Relaxed structures from a DFT study of the reaction BH2* + H* → BH* + H2(g) (elimination from an adsorbed fragment; the group's H leaves with the other site's H) at the two atoms of one dimer (Si-BH2 and Si-H) on otherwise H-covered Si(001)-2×1

They can include metastable forms and reference structures, such as a clean host or a free molecule. Learned potentials proposed many of the starting structures, and made any amorphous part.

A slab (BH49Si112), relaxed in r2SCAN+rVV10 with the first 64 atoms held:
162
Lattice="15.3748 0 0 0 15.3748 0 0 0 27.5" pbc="T T F"
H 1.922 0.789 6
H 5.766 0.789 6
H 9.609 0.789 6
H 13.453 0.789 6
H 1.922 3.055 6
H 5.766 3.055 6
H 9.609 3.055 6
H 13.453 3.055 6
H 1.922 4.633 6
H 5.766 4.633 6
H 9.609 4.633 6
H 13.453 4.633 6
H 1.922 6.899 6
H 5.766 6.899 6
H 9.609 6.899 6
H 13.453 6.899 6
H 1.922 8.476 6
H 5.766 8.476 6
H 9.609 8.476 6
H 13.453 8.476 6
H 1.922 10.742 6
H 5.766 10.742 6
H 9.609 10.742 6
H 13.453 10.742 6
H 1.922 12.32 6
H 5.766 12.32 6
H 9.609 12.32 6
H 13.453 12.32 6
H 1.922 14.586 6
H 5.766 14.586 6
H 9.609 14.586 6
H 13.453 14.586 6
Si 1.922 1.922 6.968
Si 5.766 1.922 6.968
Si 9.609 1.922 6.968
Si 13.453 1.922 6.968
Si 1.922 5.766 6.968
Si 5.766 5.766 6.968
Si 9.609 5.766 6.968
Si 13.453 5.766 6.968
Si 1.922 9.609 6.968
Si 5.766 9.609 6.968
Si 9.609 9.609 6.968
Si 13.453 9.609 6.968
Si 1.922 13.453 6.968
Si 5.766 13.453 6.968
Si 9.609 13.453 6.968
Si 13.453 13.453 6.968
Si 0 1.922 8.327
Si 3.844 1.922 8.327
Si 7.687 1.922 8.327
Si 11.531 1.922 8.327
Si 0 5.766 8.327
Si 3.844 5.766 8.327
Si 7.687 5.766 8.327
Si 11.531 5.766 8.327
Si 0 9.609 8.327
Si 3.844 9.609 8.327
Si 7.687 9.609 8.327
Si 11.531 9.609 8.327
Si 0 13.453 8.327
Si 3.844 13.453 8.327
Si 7.687 13.453 8.327
Si 11.531 13.453 8.327
Si 3.875 0.001 9.681
Si 7.655 0.001 9.681
Si 11.571 0.002 9.679
Si 15.344 0 9.683
Si 3.877 3.843 9.682
Si 7.656 3.844 9.682
Si 11.572 3.841 9.677
Si 15.347 3.843 9.682
Si 3.875 7.689 9.684
Si 7.654 7.689 9.687
Si 11.558 7.693 9.69
Si 15.341 7.688 9.685
Si 3.875 11.53 9.685
Si 7.654 11.529 9.688
Si 11.553 11.525 9.693
Si 15.34 11.531 9.684
Si 9.616 0.002 10.944
Si 9.618 3.835 10.944
Si 1.923 0 10.958
Si 1.925 3.845 10.959
Si 1.921 7.689 10.96
Si 9.603 7.695 10.973
Si 1.92 11.531 10.959
Si 9.598 11.509 10.982
Si 5.763 0.005 11.119
Si 13.456 0 11.124
Si 5.765 3.845 11.122
Si 13.459 3.84 11.119
Si 5.763 7.696 11.126
Si 13.451 7.69 11.127
Si 5.764 11.529 11.127
Si 13.45 11.532 11.125
Si 1.924 1.922 12.273
Si 9.614 1.919 12.267
Si 1.925 5.766 12.275
Si 9.625 5.754 12.253
Si 1.922 9.61 12.277
Si 9.591 9.593 12.338
Si 1.924 13.453 12.274
Si 9.621 13.458 12.255
Si 5.765 1.924 12.524
Si 13.457 1.921 12.525
Si 5.752 5.771 12.518
Si 13.463 5.76 12.516
Si 5.762 9.611 12.54
Si 13.453 9.614 12.531
Si 5.76 13.458 12.515
Si 13.456 13.454 12.527
Si 7.8 5.75 13.715
Si 7.802 13.482 13.725
Si 0.112 1.922 13.767
Si 3.736 1.923 13.767
Si 7.799 1.927 13.758
Si 11.424 1.919 13.762
Si 0.111 5.764 13.764
Si 3.733 5.769 13.775
Si 11.436 5.752 13.752
Si 0.109 9.611 13.769
Si 3.731 9.607 13.775
Si 7.755 9.623 13.847
Si 11.43 9.611 13.79
Si 0.112 13.453 13.768
Si 3.736 13.453 13.768
Si 11.423 13.455 13.761
Si 0.72 0 14.987
Si 3.128 0 14.987
Si 8.406 0.007 14.975
Si 10.813 0 14.982
Si 0.718 3.843 14.986
Si 3.127 3.843 14.988
Si 8.409 3.85 14.972
Si 10.817 3.84 14.979
Si 8.477 7.559 15.027
Si 0.71 7.686 14.985
Si 3.117 7.688 14.996
Si 10.865 7.666 14.993
Si 0.72 11.532 14.989
Si 3.129 11.532 14.991
Si 10.81 11.542 14.993
Si 8.399 11.598 14.986
H 6.152 8.604 15.95
B 7.341 8.702 16.071
H 0.184 0.001 16.38
H 3.663 0.001 16.38
H 11.347 0 16.377
H 0.181 3.844 16.379
H 3.661 3.842 16.382
H 11.349 3.845 16.374
H 7.865 3.865 16.362
H 11.415 7.646 16.381
H 0.169 7.683 16.377
H 3.636 7.684 16.394
H 0.182 11.533 16.382
H 3.665 11.534 16.384
H 11.339 11.56 16.389
H 7.876 11.745 16.37
H 7.861 15.365 16.365
H 7.809 9.46 16.861

A slab (BH47Si112), relaxed in r2SCAN+rVV10 with the first 64 atoms held:
160
Lattice="15.3748 0 0 0 15.3748 0 0 0 27.5" pbc="T T F"
H 1.922 0.789 6
H 5.766 0.789 6
H 9.609 0.789 6
H 13.453 0.789 6
H 1.922 3.055 6
H 5.766 3.055 6
H 9.609 3.055 6
H 13.453 3.055 6
H 1.922 4.633 6
H 5.766 4.633 6
H 9.609 4.633 6
H 13.453 4.633 6
H 1.922 6.899 6
H 5.766 6.899 6
H 9.609 6.899 6
H 13.453 6.899 6
H 1.922 8.476 6
H 5.766 8.476 6
H 9.609 8.476 6
H 13.453 8.476 6
H 1.922 10.742 6
H 5.766 10.742 6
H 9.609 10.742 6
H 13.453 10.742 6
H 1.922 12.32 6
H 5.766 12.32 6
H 9.609 12.32 6
H 13.453 12.32 6
H 1.922 14.586 6
H 5.766 14.586 6
H 9.609 14.586 6
H 13.453 14.586 6
Si 1.922 1.922 6.968
Si 5.766 1.922 6.968
Si 9.609 1.922 6.968
Si 13.453 1.922 6.968
Si 1.922 5.766 6.968
Si 5.766 5.766 6.968
Si 9.609 5.766 6.968
Si 13.453 5.766 6.968
Si 1.922 9.609 6.968
Si 5.766 9.609 6.968
Si 9.609 9.609 6.968
Si 13.453 9.609 6.968
Si 1.922 13.453 6.968
Si 5.766 13.453 6.968
Si 9.609 13.453 6.968
Si 13.453 13.453 6.968
Si 0 1.922 8.327
Si 3.844 1.922 8.327
Si 7.687 1.922 8.327
Si 11.531 1.922 8.327
Si 0 5.766 8.327
Si 3.844 5.766 8.327
Si 7.687 5.766 8.327
Si 11.531 5.766 8.327
Si 0 9.609 8.327
Si 3.844 9.609 8.327
Si 7.687 9.609 8.327
Si 11.531 9.609 8.327
Si 0 13.453 8.327
Si 3.844 13.453 8.327
Si 7.687 13.453 8.327
Si 11.531 13.453 8.327
Si 3.878 0.002 9.685
Si 7.657 0 9.684
Si 11.567 -0.001 9.683
Si 15.344 -0.001 9.683
Si 3.895 3.849 9.693
Si 7.663 3.844 9.685
Si 11.577 3.841 9.68
Si 15.357 3.841 9.679
Si 3.875 7.686 9.684
Si 7.66 7.688 9.684
Si 11.568 7.688 9.687
Si 15.342 7.688 9.684
Si 3.846 11.54 9.667
Si 7.652 11.531 9.682
Si 11.542 11.524 9.696
Si 15.322 11.529 9.687
Si 1.923 0.004 10.958
Si 1.936 3.848 10.959
Si 9.621 3.827 10.95
Si 1.922 7.69 10.959
Si 9.612 7.67 10.963
Si 1.902 11.535 10.957
Si 9.588 11.487 10.991
Si 9.612 15.359 10.957
Si 5.768 0.021 11.126
Si 13.472 3.829 11.112
Si 5.79 3.873 11.147
Si 5.769 7.703 11.121
Si 13.459 7.683 11.131
Si 13.433 11.514 11.138
Si 5.735 11.579 11.077
Si 13.456 15.363 11.124
Si 1.933 1.926 12.274
Si 9.625 1.908 12.269
Si 9.678 5.746 12.267
Si 1.948 5.769 12.277
Si 1.897 9.614 12.273
Si 9.605 9.55 12.333
Si 9.608 13.434 12.272
Si 1.913 13.457 12.273
Si 5.691 9.671 12.448
Si 5.779 1.941 12.536
Si 13.467 1.911 12.518
Si 13.485 5.743 12.505
Si 13.445 13.441 12.529
Si 5.753 13.471 12.519
Si 5.806 5.808 12.566
Si 13.42 9.594 12.555
Si 7.681 9.7 13.701
Si 0.119 1.925 13.765
Si 3.744 1.928 13.771
Si 7.818 1.935 13.768
Si 11.441 1.899 13.758
Si 0.129 5.765 13.76
Si 3.757 5.777 13.782
Si 7.886 5.768 13.788
Si 11.483 5.784 13.757
Si 11.397 9.506 13.841
Si 0.09 9.607 13.775
Si 3.712 9.625 13.758
Si 11.415 13.42 13.772
Si 0.102 13.454 13.769
Si 3.726 13.46 13.765
Si 7.788 13.479 13.753
Si 0.718 0.003 14.986
Si 3.127 0.006 14.987
Si 8.415 0.011 14.989
Si 0.728 3.848 14.986
Si 3.137 3.849 14.992
Si 8.481 3.836 15.002
Si 10.889 3.841 14.963
Si 0.72 7.687 14.987
Si 3.129 7.701 14.987
Si 0.707 11.532 14.989
Si 3.116 11.54 14.986
Si 10.81 11.488 14.992
Si 8.401 11.568 14.985
Si 10.823 15.354 14.983
Si 8.962 7.485 15.08
Si 11.261 7.59 15.278
B 7.454 8.587 15.354
H 6.488 8.713 16.035
H 0.184 0.007 16.38
H 7.875 0.002 16.381
H 0.192 3.849 16.379
H 3.671 3.842 16.387
H 7.943 3.841 16.394
H 11.42 3.833 16.359
H 0.19 7.676 16.383
H 3.665 7.721 16.38
H 0.176 11.538 16.384
H 3.659 11.531 16.376
H 7.837 11.539 16.367
H 11.301 11.532 16.402
H 3.663 15.373 16.38
H 11.356 15.36 16.378

A slab (BH47Si112), relaxed in r2SCAN+rVV10 with the first 64 atoms held:
160
Lattice="15.3748 0 0 0 15.3748 0 0 0 27.5" pbc="T T F"
H 1.922 0.789 6
H 5.766 0.789 6
H 9.609 0.789 6
H 13.453 0.789 6
H 1.922 3.055 6
H 5.766 3.055 6
H 9.609 3.055 6
H 13.453 3.055 6
H 1.922 4.633 6
H 5.766 4.633 6
H 9.609 4.633 6
H 13.453 4.633 6
H 1.922 6.899 6
H 5.766 6.899 6
H 9.609 6.899 6
H 13.453 6.899 6
H 1.922 8.476 6
H 5.766 8.476 6
H 9.609 8.476 6
H 13.453 8.476 6
H 1.922 10.742 6
H 5.766 10.742 6
H 9.609 10.742 6
H 13.453 10.742 6
H 1.922 12.32 6
H 5.766 12.32 6
H 9.609 12.32 6
H 13.453 12.32 6
H 1.922 14.586 6
H 5.766 14.586 6
H 9.609 14.586 6
H 13.453 14.586 6
Si 1.922 1.922 6.968
Si 5.766 1.922 6.968
Si 9.609 1.922 6.968
Si 13.453 1.922 6.968
Si 1.922 5.766 6.968
Si 5.766 5.766 6.968
Si 9.609 5.766 6.968
Si 13.453 5.766 6.968
Si 1.922 9.609 6.968
Si 5.766 9.609 6.968
Si 9.609 9.609 6.968
Si 13.453 9.609 6.968
Si 1.922 13.453 6.968
Si 5.766 13.453 6.968
Si 9.609 13.453 6.968
Si 13.453 13.453 6.968
Si 0 1.922 8.327
Si 3.844 1.922 8.327
Si 7.687 1.922 8.327
Si 11.531 1.922 8.327
Si 0 5.766 8.327
Si 3.844 5.766 8.327
Si 7.687 5.766 8.327
Si 11.531 5.766 8.327
Si 0 9.609 8.327
Si 3.844 9.609 8.327
Si 7.687 9.609 8.327
Si 11.531 9.609 8.327
Si 0 13.453 8.327
Si 3.844 13.453 8.327
Si 7.687 13.453 8.327
Si 11.531 13.453 8.327
Si 3.879 0 9.687
Si 7.654 0 9.687
Si 11.559 0 9.689
Si 15.338 0 9.688
Si 3.879 3.844 9.684
Si 7.663 3.849 9.695
Si 11.558 3.845 9.686
Si 15.347 3.842 9.68
Si 3.871 7.687 9.677
Si 7.645 7.687 9.68
Si 11.569 7.687 9.671
Si 15.349 7.687 9.676
Si 3.88 11.531 9.684
Si 7.663 11.526 9.695
Si 11.558 11.53 9.686
Si 15.347 11.533 9.68
Si 9.614 7.687 10.932
Si 1.921 0 10.958
Si 9.605 0 10.97
Si 1.923 3.843 10.958
Si 9.619 3.861 10.989
Si 1.92 7.687 10.958
Si 1.924 11.532 10.958
Si 9.619 11.514 10.989
Si 5.767 0 11.134
Si 13.446 0 11.132
Si 5.767 3.846 11.127
Si 13.453 3.83 11.112
Si 5.748 7.687 11.118
Si 13.458 7.687 11.104
Si 5.767 11.528 11.127
Si 13.454 11.544 11.112
Si 1.92 1.921 12.274
Si 9.603 1.928 12.287
Si 1.912 5.765 12.273
Si 9.584 5.811 12.295
Si 1.912 9.61 12.273
Si 9.584 9.564 12.295
Si 9.603 13.447 12.287
Si 1.921 13.453 12.274
Si 5.769 1.927 12.532
Si 13.445 1.924 12.535
Si 5.762 5.769 12.52
Si 13.461 5.761 12.49
Si 5.762 9.605 12.52
Si 13.461 9.614 12.49
Si 5.768 13.447 12.532
Si 13.445 13.451 12.535
Si 0.107 1.922 13.766
Si 3.733 1.924 13.768
Si 11.413 1.939 13.781
Si 7.794 1.958 13.786
Si 0.096 5.767 13.768
Si 3.73 5.768 13.758
Si 11.448 5.823 13.775
Si 7.772 5.927 13.782
Si 7.773 9.448 13.783
Si 0.096 9.608 13.768
Si 3.73 9.607 13.758
Si 11.448 9.553 13.775
Si 7.794 13.417 13.785
Si 11.413 13.436 13.781
Si 0.107 13.453 13.766
Si 3.733 13.45 13.768
B 8.058 7.687 14.811
Si 0.716 0 14.986
Si 3.125 0 14.985
Si 8.395 0 14.99
Si 10.805 0 14.997
Si 0.711 3.844 14.985
Si 3.121 3.849 14.983
Si 8.378 3.943 14.963
Si 10.799 3.891 14.986
Si 0.714 7.687 14.986
Si 3.123 7.687 14.978
Si 10.013 7.687 15.033
Si 8.378 11.432 14.963
Si 0.711 11.53 14.985
Si 3.121 11.526 14.983
Si 10.799 11.484 14.987
Si 12.185 7.688 15.321
H 7.574 7.687 15.917
H 0.18 0 16.379
H 3.657 0 16.38
H 7.871 0 16.389
H 11.335 0 16.392
H 0.175 3.844 16.378
H 3.652 3.851 16.378
H 7.88 3.906 16.372
H 11.326 3.895 16.384
H 0.199 7.687 16.386
H 3.656 7.688 16.373
H 0.175 11.529 16.378
H 3.652 11.525 16.378
H 7.88 11.468 16.372
H 11.325 11.481 16.385

A slab (BH47Si112), relaxed in r2SCAN+rVV10 with the first 64 atoms held:
160
Lattice="15.3748 0 0 0 15.3748 0 0 0 27.5" pbc="T T F"
H 1.922 0.789 6
H 5.766 0.789 6
H 9.609 0.789 6
H 13.453 0.789 6
H 1.922 3.055 6
H 5.766 3.055 6
H 9.609 3.055 6
H 13.453 3.055 6
H 1.922 4.633 6
H 5.766 4.633 6
H 9.609 4.633 6
H 13.453 4.633 6
H 1.922 6.899 6
H 5.766 6.899 6
H 9.609 6.899 6
H 13.453 6.899 6
H 1.922 8.476 6
H 5.766 8.476 6
H 9.609 8.476 6
H 13.453 8.476 6
H 1.922 10.742 6
H 5.766 10.742 6
H 9.609 10.742 6
H 13.453 10.742 6
H 1.922 12.32 6
H 5.766 12.32 6
H 9.609 12.32 6
H 13.453 12.32 6
H 1.922 14.586 6
H 5.766 14.586 6
H 9.609 14.586 6
H 13.453 14.586 6
Si 1.922 1.922 6.968
Si 5.766 1.922 6.968
Si 9.609 1.922 6.968
Si 13.453 1.922 6.968
Si 1.922 5.766 6.968
Si 5.766 5.766 6.968
Si 9.609 5.766 6.968
Si 13.453 5.766 6.968
Si 1.922 9.609 6.968
Si 5.766 9.609 6.968
Si 9.609 9.609 6.968
Si 13.453 9.609 6.968
Si 1.922 13.453 6.968
Si 5.766 13.453 6.968
Si 9.609 13.453 6.968
Si 13.453 13.453 6.968
Si 0 1.922 8.327
Si 3.844 1.922 8.327
Si 7.687 1.922 8.327
Si 11.531 1.922 8.327
Si 0 5.766 8.327
Si 3.844 5.766 8.327
Si 7.687 5.766 8.327
Si 11.531 5.766 8.327
Si 0 9.609 8.327
Si 3.844 9.609 8.327
Si 7.687 9.609 8.327
Si 11.531 9.609 8.327
Si 0 13.453 8.327
Si 3.844 13.453 8.327
Si 7.687 13.453 8.327
Si 11.531 13.453 8.327
Si 3.877 0 9.684
Si 7.655 0 9.684
Si 11.564 0 9.684
Si 15.342 0 9.684
Si 3.873 3.841 9.678
Si 7.66 3.846 9.688
Si 11.559 3.846 9.688
Si 15.345 3.841 9.678
Si 3.878 7.688 9.685
Si 7.657 7.686 9.688
Si 11.561 7.686 9.688
Si 15.341 7.688 9.685
Si 3.877 11.53 9.686
Si 7.65 11.533 9.678
Si 11.569 11.533 9.678
Si 15.342 11.53 9.686
Si 9.609 11.548 10.936
Si 9.609 0.009 10.959
Si 1.922 3.84 10.956
Si 9.609 3.867 10.98
Si 1.922 7.686 10.958
Si 9.609 7.688 10.971
Si 1.922 11.529 10.959
Si 1.922 15.372 10.958
Si 5.76 3.831 11.113
Si 13.458 3.831 11.113
Si 5.767 7.683 11.128
Si 13.451 7.683 11.128
Si 5.767 11.527 11.129
Si 13.451 11.527 11.128
Si 5.766 15.372 11.125
Si 13.453 15.372 11.125
Si 1.922 1.919 12.273
Si 9.609 1.931 12.275
Si 1.922 5.762 12.271
Si 9.609 5.793 12.327
Si 1.922 9.607 12.276
Si 9.609 9.63 12.252
Si 1.922 13.451 12.274
Si 9.609 13.458 12.269
Si 5.766 1.919 12.526
Si 13.452 1.919 12.526
Si 5.749 5.747 12.509
Si 13.469 5.747 12.509
Si 5.772 9.605 12.535
Si 13.447 9.605 12.535
Si 5.765 13.451 12.528
Si 13.453 13.451 12.528
Si 0.109 1.919 13.766
Si 3.735 1.919 13.766
Si 7.797 1.929 13.768
Si 11.422 1.929 13.768
Si 7.749 5.748 13.782
Si 11.469 5.748 13.782
Si 0.112 5.759 13.763
Si 3.731 5.759 13.764
Si 0.108 9.606 13.771
Si 3.736 9.606 13.771
Si 7.822 9.638 13.764
Si 11.396 9.639 13.764
Si 0.11 13.45 13.768
Si 3.734 13.45 13.768
Si 7.798 13.459 13.765
Si 11.421 13.459 13.765
Si 8.405 0.006 14.984
Si 10.813 0.006 14.984
Si 0.718 3.839 14.986
Si 3.126 3.839 14.986
Si 8.406 3.84 15.003
Si 10.813 3.84 15.003
Si 0.717 7.681 14.985
Si 3.127 7.681 14.985
Si 8.244 7.691 14.995
Si 10.975 7.692 14.995
Si 0.718 11.529 14.989
Si 3.126 11.529 14.989
Si 8.407 11.55 15.003
Si 10.812 11.55 15.003
Si 0.718 15.373 14.987
Si 3.126 15.373 14.987
B 9.609 7.196 16.253
H 3.662 -0.001 16.38
H 7.87 0 16.377
H 11.349 0.001 16.377
H 0.18 3.841 16.379
H 3.663 3.842 16.379
H 7.874 3.819 16.397
H 11.345 3.82 16.397
H 0.183 7.678 16.38
H 3.661 7.678 16.38
H 0.183 11.53 16.383
H 3.661 11.531 16.383
H 7.857 11.539 16.391
H 11.361 11.539 16.391
H 0.182 15.373 16.38
H 9.61 6.177 16.872

A slab (BH47Si112), relaxed in r2SCAN+rVV10 with the first 64 atoms held:
160
Lattice="15.3748 0 0 0 15.3748 0 0 0 27.5" pbc="T T F"
H 1.922 0.789 6
H 5.766 0.789 6
H 9.609 0.789 6
H 13.453 0.789 6
H 1.922 3.055 6
H 5.766 3.055 6
H 9.609 3.055 6
H 13.453 3.055 6
H 1.922 4.633 6
H 5.766 4.633 6
H 9.609 4.633 6
H 13.453 4.633 6
H 1.922 6.899 6
H 5.766 6.899 6
H 9.609 6.899 6
H 13.453 6.899 6
H 1.922 8.476 6
H 5.766 8.476 6
H 9.609 8.476 6
H 13.453 8.476 6
H 1.922 10.742 6
H 5.766 10.742 6
H 9.609 10.742 6
H 13.453 10.742 6
H 1.922 12.32 6
H 5.766 12.32 6
H 9.609 12.32 6
H 13.453 12.32 6
H 1.922 14.586 6
H 5.766 14.586 6
H 9.609 14.586 6
H 13.453 14.586 6
Si 1.922 1.922 6.968
Si 5.766 1.922 6.968
Si 9.609 1.922 6.968
Si 13.453 1.922 6.968
Si 1.922 5.766 6.968
Si 5.766 5.766 6.968
Si 9.609 5.766 6.968
Si 13.453 5.766 6.968
Si 1.922 9.609 6.968
Si 5.766 9.609 6.968
Si 9.609 9.609 6.968
Si 13.453 9.609 6.968
Si 1.922 13.453 6.968
Si 5.766 13.453 6.968
Si 9.609 13.453 6.968
Si 13.453 13.453 6.968
Si 0 1.922 8.327
Si 3.844 1.922 8.327
Si 7.687 1.922 8.327
Si 11.531 1.922 8.327
Si 0 5.766 8.327
Si 3.844 5.766 8.327
Si 7.687 5.766 8.327
Si 11.531 5.766 8.327
Si 0 9.609 8.327
Si 3.844 9.609 8.327
Si 7.687 9.609 8.327
Si 11.531 9.609 8.327
Si 0 13.453 8.327
Si 3.844 13.453 8.327
Si 7.687 13.453 8.327
Si 11.531 13.453 8.327
Si 3.877 0 9.684
Si 7.655 0 9.684
Si 11.564 0 9.684
Si 15.342 0 9.684
Si 3.877 3.845 9.685
Si 7.649 3.842 9.678
Si 11.569 3.842 9.678
Si 15.341 3.845 9.686
Si 3.878 7.686 9.685
Si 7.658 7.688 9.688
Si 11.561 7.688 9.688
Si 15.341 7.687 9.685
Si 3.873 11.534 9.678
Si 7.66 11.529 9.688
Si 11.558 11.529 9.688
Si 15.346 11.534 9.678
Si 9.609 3.826 10.935
Si 1.922 0.002 10.958
Si 1.922 3.846 10.959
Si 1.922 7.689 10.958
Si 9.609 7.687 10.972
Si 1.922 11.535 10.956
Si 9.609 11.507 10.981
Si 9.609 15.365 10.959
Si 5.766 0.003 11.125
Si 13.453 0.003 11.125
Si 5.767 3.847 11.128
Si 13.451 3.847 11.129
Si 5.768 7.692 11.128
Si 13.451 7.691 11.128
Si 5.76 11.544 11.112
Si 13.458 11.544 11.112
Si 1.922 1.924 12.274
Si 9.609 1.917 12.269
Si 9.609 5.745 12.252
Si 1.922 5.768 12.276
Si 1.922 9.613 12.271
Si 9.609 9.582 12.329
Si 9.609 13.443 12.275
Si 1.922 13.456 12.273
Si 5.765 1.924 12.528
Si 13.454 1.924 12.528
Si 5.771 5.769 12.535
Si 13.447 5.769 12.535
Si 5.748 9.629 12.508
Si 13.47 9.629 12.508
Si 5.766 13.456 12.526
Si 13.452 13.456 12.526
Si 0.11 1.925 13.768
Si 3.734 1.925 13.768
Si 7.798 1.916 13.765
Si 11.421 1.916 13.765
Si 7.821 5.735 13.763
Si 11.397 5.735 13.764
Si 0.108 5.769 13.771
Si 3.736 5.769 13.771
Si 0.113 9.616 13.764
Si 3.731 9.616 13.764
Si 7.748 9.627 13.782
Si 11.47 9.628 13.782
Si 7.796 13.446 13.768
Si 11.422 13.446 13.768
Si 0.109 13.456 13.766
Si 3.735 13.456 13.766
Si 0.718 0.002 14.987
Si 3.126 0.002 14.987
Si 0.718 3.846 14.989
Si 3.126 3.846 14.989
Si 8.407 3.824 15.003
Si 10.811 3.824 15.003
Si 0.717 7.694 14.986
Si 3.127 7.694 14.986
Si 8.238 7.683 14.993
Si 10.98 7.683 14.993
Si 0.718 11.536 14.987
Si 3.126 11.536 14.987
Si 8.405 11.535 15.003
Si 10.813 11.535 15.003
Si 8.405 15.369 14.984
Si 10.813 15.369 14.984
B 9.609 8.175 16.246
H 0.182 0.001 16.38
H 3.661 0.002 16.38
H 7.87 -0.001 16.377
H 11.349 0 16.377
H 0.183 3.844 16.383
H 3.661 3.845 16.383
H 7.857 3.836 16.391
H 11.361 3.836 16.391
H 0.183 7.697 16.38
H 3.661 7.697 16.38
H 0.18 11.533 16.379
H 3.663 11.533 16.379
H 7.873 11.555 16.397
H 11.345 11.556 16.397
H 9.609 9.196 16.861
